Relaxed crystal structures

CsLi2Br3 (Immm), relaxed in r2SCAN+rVV10:
{"group": "Immm", "cell": {"a": 4.651, "b": 5.577, "c": 13.093}, "sites": [["Cs", "2a", 0, 0, 0], ["Li", "4i", 0, 0, 0.3075], ["Br", "2c", 0.5, 0.5, 0], ["Br", "4j", 0.5, 0, 0.2205]]}

CsBr (Pm-3m), relaxed in PBEsol:
{"group": "Pm-3m", "cell": {"a": 4.242}, "sites": [["Cs", "1a", 0, 0, 0], ["Br", "1b", 0.5, 0.5, 0.5]]}

Cs2LiBr3 (I-4m2), relaxed in r2SCAN+rVV10:
{"group": "I-4m2", "cell": {"a": 4.238, "c": 22.64}, "sites": [["Cs", "4e", 0, 0, 0.4056], ["Li", "2c", 0, 0.5, 0.25], ["Br", "2a", 0, 0, 0], ["Br", "4e", 0, 0, 0.1868]]}
